Relaxed structures: I-4 ZnIn2Te4(001) on P-4m2 AlInP2(001) [zincblende (100)]

4 cells of ZnIn2Te4(001) on 10 of AlInP2(001), with [100] along [1-30]; the film is strained by +2.8% and +2.8% in the plane and −2.8% along its normal. The learned potential PET-MAD placed the film on the substrate, for up to three pairs of terminations. DFT then relaxed up to 6 Å on each side of the interface, with the rest of the substrate held and the rest of the film rigid, and the same atoms of each slab alone.

The interface (40 Al, 72 In, 80 P, 64 Te and 16 Zn atoms), relaxed in r2SCAN+rVV10:
272
Lattice="-3.9996 11.9988 0 -11.9988 -3.9996 0 0 0 60.48" pbc="T T F"
In -8.003 0.006 7.926
In -0.004 0.006 7.926
In -12.003 4.006 7.926
In -4.003 4.006 7.926
In -8.003 8.006 7.926
P -8.001 -2.346 8.228
P -12.001 -1.64 8.228
P -12 1.654 8.228
P -4.001 1.654 8.228
P -8.001 2.36 8.228
P -8.001 5.654 8.228
P -12.001 6.36 8.228
P -4.002 6.36 8.228
P -4.001 9.653 8.228
P -8.001 10.359 8.228
Al -10 -1.999 9.589
Al -6.002 -2 9.587
Al -10.002 1.999 9.587
Al -6.001 2.001 9.589
Al -2.003 1.999 9.587
Al -14.002 5.999 9.587
Al -10 6.001 9.589
Al -6.002 5.999 9.587
Al -2.001 6 9.589
Al -6.001 10 9.589
P -9.98 -0.001 10.908
P -6.015 0.001 10.907
P -1.981 -0.001 10.908
P -13.98 3.999 10.908
P -10.015 4.001 10.907
P -5.98 3.999 10.908
P -2.015 4.001 10.907
P -14.014 8 10.907
P -9.98 7.998 10.908
P -6.015 8 10.907
In -11.999 0 12.452
In -7.999 0 12.452
In -4 0 12.452
In 0 0 12.452
In -11.999 4 12.452
In -7.999 4 12.452
In -4 4 12.452
In -11.999 7.999 12.452
In -7.999 7.999 12.452
In -4 7.999 12.452
P -11.999 -2 14.001
P -7.999 -2 14.001
P -11.999 2 14.001
P -7.999 2 14.001
P -4 2 14.001
P -11.999 5.999 14.001
P -7.999 5.999 14.001
P -4 5.999 14.001
P -7.999 9.999 14.001
P -4 9.999 14.001
Al -9.999 -2 15.296
Al -5.999 -2 15.296
Al -9.999 2 15.296
Al -5.999 2 15.296
Al -2 2 15.296
Al -13.999 5.999 15.296
Al -9.999 5.999 15.296
Al -5.999 5.999 15.296
Al -2 5.999 15.296
Al -5.999 9.999 15.296
P -9.999 0 16.59
P -5.999 0 16.59
P -2 0 16.59
P -13.999 4 16.59
P -9.999 4 16.59
P -5.999 4 16.59
P -2 4 16.59
P -13.999 7.999 16.59
P -9.999 7.999 16.59
P -5.999 7.999 16.59
In -11.999 0 18.14
In -7.999 0 18.14
In -4 0 18.14
In 0 0 18.14
In -11.999 4 18.14
In -7.999 4 18.14
In -4 4 18.14
In -11.999 7.999 18.14
In -7.999 7.999 18.14
In -4 7.999 18.14
P -11.999 -2 19.689
P -7.999 -2 19.689
P -11.999 2 19.689
P -7.999 2 19.689
P -4 2 19.689
P -11.999 5.999 19.689
P -7.999 5.999 19.689
P -4 5.999 19.689
P -7.999 9.999 19.689
P -4 9.999 19.689
Al -9.999 -2 20.984
Al -5.999 -2 20.984
Al -9.999 2 20.984
Al -5.999 2 20.984
Al -2 2 20.984
Al -13.999 5.999 20.984
Al -9.999 5.999 20.984
Al -5.999 5.999 20.984
Al -2 5.999 20.984
Al -5.999 9.999 20.984
P -9.999 0 22.278
P -5.999 0 22.278
P -2 0 22.278
P -13.999 4 22.278
P -9.999 4 22.278
P -5.999 4 22.278
P -2 4 22.278
P -13.999 7.999 22.278
P -9.999 7.999 22.278
P -5.999 7.999 22.278
In -11.992 -3.982 23.838
In -7.992 -0.017 23.833
In -4.004 0.058 23.806
In -7.993 3.996 23.768
In -4.007 4.005 23.83
In -12.007 7.942 23.823
In -7.994 8.022 23.836
In -3.996 8.007 23.841
In -11.995 0.025 23.869
In -12.004 3.971 23.854
P -7.953 -2.058 25.338
P -7.956 2.033 25.301
P -7.992 5.963 25.294
P -8.001 10.073 25.343
P -11.929 -2.005 25.417
P -3.985 2.013 25.392
P -12.049 5.975 25.432
P -4.035 6.003 25.372
P -3.979 10.017 25.416
P -12.029 2.017 25.468
Al -9.902 2.007 26.635
Al -9.962 6.005 26.595
Al -6.018 10.002 26.635
Al -5.981 -1.98 26.672
Al -9.883 -1.909 26.695
Al -6.016 2.053 26.682
Al -1.965 2.084 26.662
Al -6.045 5.923 26.665
Al -14.028 5.946 26.792
Al -2.107 5.91 26.753
P -6.447 8.008 27.823
P -6.392 0.014 27.937
P -9.563 0.063 27.933
P -9.579 7.952 27.87
P -1.938 0.058 27.986
P -5.668 4.002 28.046
P -10.039 4.059 27.952
P -14.237 3.929 28.124
P -2.027 3.938 28.088
P -13.836 8.018 28.087
In -4.225 0.227 29.056
In -11.754 0.446 29.113
In -7.837 4.052 29.232
In -12.09 3.229 29.413
In -11.596 7.771 29.363
In -4.537 7.918 29.436
In -11.892 -3.668 29.54
Te -10.976 -1.464 31.255
Te -8.709 2.391 31.344
Te -2.751 5.294 31.294
Te -12.004 5.354 31.316
Te -6.575 6.436 31.25
Te -10.55 9.512 31.325
Te -4.653 10.306 31.352
Te -3.992 1.45 31.524
In -8.559 7.911 32.66
Zn -8.615 -2.141 32.898
In -12.88 -0.023 32.858
In -6.46 1.816 32.896
Zn -10.256 3.893 32.906
In -14.359 5.696 32.891
Zn -2.526 -0.126 33.029
Zn -4.634 5.762 32.986
Te -11.616 2.073 34.372
Te -13.714 7.993 34.43
Te -7.684 9.991 34.425
Te -7.458 -0.333 34.486
Te -9.32 5.832 34.471
Te -3.429 7.648 34.527
Te -1.351 1.746 34.568
Te -5.749 3.98 34.588
In -9.544 0.886 35.892
In -3.545 2.886 35.892
In -11.544 6.886 35.892
In -5.544 8.886 35.892
Te -10.718 -1.24 37.308
Te -4.718 0.76 37.308
Te -8.376 3.016 37.311
Te -12.718 4.759 37.308
Te -2.377 5.016 37.311
Te -6.718 6.759 37.308
Te -10.376 9.016 37.311
Te -4.377 11.015 37.311
In -8.547 -2.113 38.899
Zn -12.545 -0.114 38.903
In -2.547 -0.113 38.899
Zn -6.546 1.886 38.903
In -10.546 3.886 38.899
Zn -14.545 5.886 38.903
In -4.547 5.886 38.899
Zn -8.546 7.886 38.903
Te -7.677 0.054 40.492
Te -11.414 1.716 40.488
Te -1.677 2.054 40.492
Te -5.414 3.716 40.488
Te -9.676 6.054 40.492
Te -13.413 7.715 40.488
Te -3.677 8.054 40.492
Te -7.414 9.715 40.488
In -11.544 -3.113 41.907
In -5.544 -1.113 41.907
In -13.544 2.886 41.907
In -7.544 4.886 41.907
Te -10.376 -0.984 43.326
Te -4.377 1.016 43.326
Te -8.718 2.76 43.324
Te -2.719 4.759 43.324
Te -12.376 5.016 43.326
Te -6.376 7.016 43.326
Te -10.718 8.759 43.324
Te -4.718 10.759 43.324
Zn -8.546 -2.114 44.918
In -12.546 -0.113 44.914
Zn -2.546 -0.114 44.918
In -6.547 1.887 44.914
Zn -10.546 3.886 44.918
In -14.546 5.886 44.914
Zn -4.546 5.886 44.918
In -8.547 7.886 44.914
Te -7.414 -0.284 46.504
Te -1.415 1.716 46.504
Te -11.676 2.054 46.508
Te -5.677 4.054 46.508
Te -9.414 5.715 46.504
Te -3.414 7.715 46.504
Te -13.676 8.054 46.508
Te -7.677 10.053 46.508
In -9.544 0.886 47.923
In -3.545 2.886 47.923
In -11.544 6.886 47.923
In -5.544 8.886 47.923
Te -10.816 -1.256 49.241
Te -12.816 4.743 49.241
Te -2.282 5.039 49.237
Te -4.282 11.039 49.237
Te -4.677 0.634 49.285
Te -8.417 3.134 49.297
Te -6.677 6.633 49.285
Te -10.417 9.133 49.297
Zn -6.546 1.876 50.772
Zn -8.546 7.876 50.772
In -8.808 -2.261 50.905
In -2.298 0.035 50.899
In -10.808 3.739 50.905
In -4.298 6.034 50.899
Zn -12.552 -0.105 51.014
Zn -14.552 5.894 51.014
In -5.547 -1.124 51.936
In -7.547 4.876 51.936
Te -7.952 0.153 52.384
Te -5.132 3.608 52.373
Te -9.952 6.153 52.384
Te -7.132 9.608 52.373
Te -1.853 2.172 52.541
Te -3.852 8.172 52.541
Te -11.27 1.613 52.55
Te -13.27 7.613 52.55

The strained slab of I-4 ZnIn2Te4(001) alone (32 In, 64 Te and 16 Zn atoms), relaxed in r2SCAN+rVV10:
112
Lattice="-3.9996 11.9988 0 -11.9988 -3.9996 0 0 0 35.84" pbc="T T F"
In -12.163 2.395 6.5
Te -2.57 4.97 7.926
Te -4.833 0.098 8.033
Te -8.758 2.659 7.956
Te -12.241 5.086 7.969
Te -6.216 7.254 7.984
Te -10.242 -0.713 8.129
Te -10.183 9.631 8.062
Te -4.768 10.423 8.123
In -11.496 -3.139 8.617
Zn -10.435 3.902 9.55
Zn -4.474 5.994 9.5
In -6.69 1.825 9.582
In -14.386 5.603 9.612
In -8.301 7.971 9.629
Zn -8.313 -1.881 9.697
Zn -2.694 -0.361 9.664
In -12.592 0.147 9.653
Te -1.446 1.694 10.992
Te -5.543 3.987 11.038
Te -13.547 8.074 11.02
Te -9.355 5.814 11.144
Te -11.61 2.174 11.323
Te -3.336 7.63 11.346
Te -7.272 -0.234 11.437
Te -7.706 10.045 11.461
In -9.481 0.907 12.641
In -3.481 2.907 12.641
In -11.48 6.906 12.641
In -5.481 8.906 12.641
Te -10.654 -1.22 14.057
Te -4.655 0.78 14.057
Te -8.313 3.036 14.06
Te -12.654 4.779 14.057
Te -2.313 5.036 14.06
Te -6.655 6.779 14.057
Te -10.313 9.036 14.06
Te -4.313 11.036 14.06
In -8.483 -2.093 15.648
In -2.484 -0.093 15.648
In -10.483 3.907 15.648
In -4.484 5.906 15.648
Zn -12.482 -0.093 15.652
Zn -6.483 1.906 15.652
Zn -14.482 5.906 15.652
Zn -8.482 7.906 15.652
Te -7.613 0.074 17.241
Te -11.35 1.736 17.237
Te -1.614 2.074 17.241
Te -5.351 3.736 17.237
Te -9.613 6.074 17.241
Te -13.35 7.736 17.237
Te -3.614 8.074 17.241
Te -7.351 9.735 17.237
In -11.48 -3.093 18.656
In -5.481 -1.093 18.656
In -13.48 2.907 18.656
In -7.481 4.906 18.656
Te -10.313 -0.963 20.075
Te -4.313 1.036 20.075
Te -8.655 2.78 20.073
Te -2.655 4.779 20.073
Te -12.312 5.036 20.075
Te -6.313 7.036 20.075
Te -10.654 8.779 20.073
Te -4.655 10.779 20.073
Zn -8.482 -2.093 21.667
In -12.483 -0.093 21.663
Zn -2.483 -0.094 21.667
In -6.483 1.907 21.663
Zn -10.482 3.906 21.667
In -14.483 5.906 21.663
Zn -4.483 5.906 21.667
In -8.483 7.906 21.663
Te -7.351 -0.264 23.253
Te -1.351 1.736 23.253
Te -11.613 2.074 23.257
Te -5.613 4.074 23.257
Te -9.35 5.736 23.253
Te -3.351 7.736 23.253
Te -13.613 8.074 23.257
Te -7.613 10.074 23.257
In -9.481 0.907 24.672
In -3.481 2.907 24.672
In -11.48 6.906 24.672
In -5.481 8.906 24.672
Te -10.753 -1.236 25.99
Te -4.614 0.654 26.034
Te -8.354 3.154 26.046
Te -12.752 4.764 25.99
Te -2.219 5.059 25.986
Te -6.614 6.654 26.034
Te -10.354 9.153 26.046
Te -4.219 11.059 25.986
Zn -6.483 1.896 27.521
Zn -8.483 7.896 27.521
In -2.235 0.055 27.648
In -4.234 6.055 27.648
In -8.744 -2.24 27.654
In -10.744 3.759 27.654
Zn -12.489 -0.085 27.763
Zn -14.489 5.915 27.763
In -5.484 -1.104 28.685
In -7.483 4.896 28.685
Te -7.889 0.174 29.133
Te -5.069 3.629 29.122
Te -9.889 6.173 29.133
Te -7.068 9.628 29.122
Te -11.206 1.633 29.299
Te -1.789 2.193 29.29
Te -13.206 7.633 29.299
Te -3.789 8.192 29.29
